Relaxed surfaces of Tl2Co5O10 (P-1)

Miller indices refer to the conventional cell with roughly a = 4.8 Å, b = 7.4 Å, c = 6.7 Å, alpha = 85.5°, beta = 104.0°, gamma = 109.1°. A slab's termination, or an adsorbate's site, needn't be the most stable one. Unless it was free, the lattice is the bulk crystal's, which may come from another functional.

A (001) slab (20 Co, 40 O and 8 Tl atoms), relaxed in r2SCAN:
68
Lattice="4.8459 0 0 -0.0128 14.0036 0 0 0 27.2675" pbc="T T F"
Tl 3.989 1.308 7.493
Tl 1.559 8.309 7.493
O 3.207 2.749 9.44
O 0.77 6.973 9.445
O 0.777 9.751 9.44
O 3.187 13.975 9.445
O 0.751 1.357 9.453
O 0.75 4.15 9.473
O 3.172 5.579 9.47
O 3.168 8.358 9.453
O 3.167 11.152 9.473
O 0.743 12.581 9.47
Co 2.385 1.359 10.41
Co 4.805 2.766 10.427
Co 2.369 4.166 10.376
Co 4.791 5.561 10.39
Co 2.378 6.955 10.426
Co 4.802 8.361 10.41
Co 2.376 9.767 10.427
Co 4.786 11.168 10.376
Co 2.361 12.562 10.39
Co 4.795 13.957 10.426
O 1.58 2.769 11.349
O 3.975 4.165 11.348
O 3.996 9.77 11.349
O 1.545 11.167 11.348
O 3.996 1.359 11.365
O 1.568 5.554 11.35
O 3.996 6.961 11.372
O 1.567 8.361 11.365
O 3.984 12.556 11.35
O 1.567 13.963 11.372
Tl 3.159 5.475 13.592
Tl 0.73 12.477 13.592
Tl 2.552 1.683 13.676
Tl 0.122 8.684 13.676
O 1.715 0.196 15.895
O 4.143 1.603 15.917
O 1.736 2.992 15.92
O 4.131 4.389 15.919
O 1.715 5.798 15.903
O 4.131 7.198 15.895
O 1.714 8.605 15.917
O 4.153 9.994 15.92
O 1.702 11.391 15.919
O 4.131 12.8 15.903
Co 3.333 0.203 16.841
Co 0.905 4.392 16.841
Co 0.903 7.204 16.841
Co 3.322 11.394 16.841
Co 0.92 1.597 16.878
Co 3.341 2.991 16.892
Co 3.326 5.798 16.857
Co 3.337 8.599 16.878
Co 0.912 9.993 16.892
Co 0.896 12.8 16.857
O 0.094 0.185 17.822
O 2.539 1.579 17.798
O 0.115 3.007 17.795
O 2.504 4.408 17.828
O 0.114 5.801 17.814
O 2.511 7.186 17.822
O 0.109 8.58 17.798
O 2.531 10.009 17.795
O 0.075 11.41 17.828
O 2.53 12.803 17.814
Tl 1.722 5.85 19.775
Tl 4.138 12.852 19.775
